Relaxed structures from a DFT study of the reaction CF3CO* → CF3* + CO* on Rh(111) precovered with 4.0 I per nm²

They can include metastable forms and reference structures, such as a clean host or a free molecule. Learned potentials proposed many of the starting structures, and made any amorphous part.

A slab (I4Rh64), relaxed in rev-vdW-DF2 with the first 32 atoms held:
68
Lattice="10.7803 0 0 -5.3901 9.336 0 0 0 25" pbc="T T F"
Rh 0 1.556 6
Rh 2.695 1.556 6
Rh 5.39 1.556 6
Rh 8.085 1.556 6
Rh -1.347 3.89 6
Rh 1.347 3.89 6
Rh 4.043 3.89 6
Rh 6.738 3.89 6
Rh -2.695 6.224 6
Rh 0 6.224 6
Rh 2.695 6.224 6
Rh 5.39 6.224 6
Rh -4.043 8.558 6
Rh -1.348 8.558 6
Rh 1.348 8.558 6
Rh 4.043 8.558 6
Rh 1.347 0.778 8.2
Rh 4.043 0.778 8.2
Rh 6.738 0.778 8.2
Rh 9.433 0.778 8.2
Rh 0 3.112 8.2
Rh 2.695 3.112 8.2
Rh 5.39 3.112 8.2
Rh 8.085 3.112 8.2
Rh -1.347 5.446 8.2
Rh 1.347 5.446 8.2
Rh 4.043 5.446 8.2
Rh 6.738 5.446 8.2
Rh -2.695 7.78 8.2
Rh 0 7.78 8.2
Rh 2.695 7.78 8.2
Rh 5.39 7.78 8.2
Rh 2.698 0.01 10.386
Rh 5.385 0.001 10.367
Rh 10.776 0.001 10.361
Rh 1.344 2.332 10.378
Rh 4.046 2.333 10.375
Rh 6.738 2.326 10.386
Rh 9.426 2.337 10.378
Rh -2.698 4.671 10.359
Rh 0.001 4.668 10.374
Rh 2.691 4.668 10.362
Rh 5.382 4.659 10.37
Rh -4.035 7.002 10.368
Rh -1.353 7.008 10.378
Rh 1.336 7.005 10.386
Rh 4.036 7.012 10.371
Rh 2.688 9.334 10.376
Rh 0.018 1.557 12.539
Rh -1.366 3.872 12.54
Rh 1.328 3.911 12.544
Rh 6.711 3.9 12.523
Rh 2.705 6.24 12.522
Rh 5.384 6.222 12.515
Rh -4.042 8.543 12.523
Rh 2.675 1.532 12.554
Rh 5.403 1.575 12.569
Rh 8.065 1.586 12.551
Rh 4.078 3.927 12.56
Rh -2.755 6.245 12.563
Rh 0.028 6.226 12.551
Rh 1.352 8.536 12.571
Rh 4.052 8.505 12.562
Rh -1.377 8.566 12.565
I 9.486 0.761 14.712
I 2.675 3.185 14.711
I -1.41 5.409 14.707
I -0.004 9.332 14.745
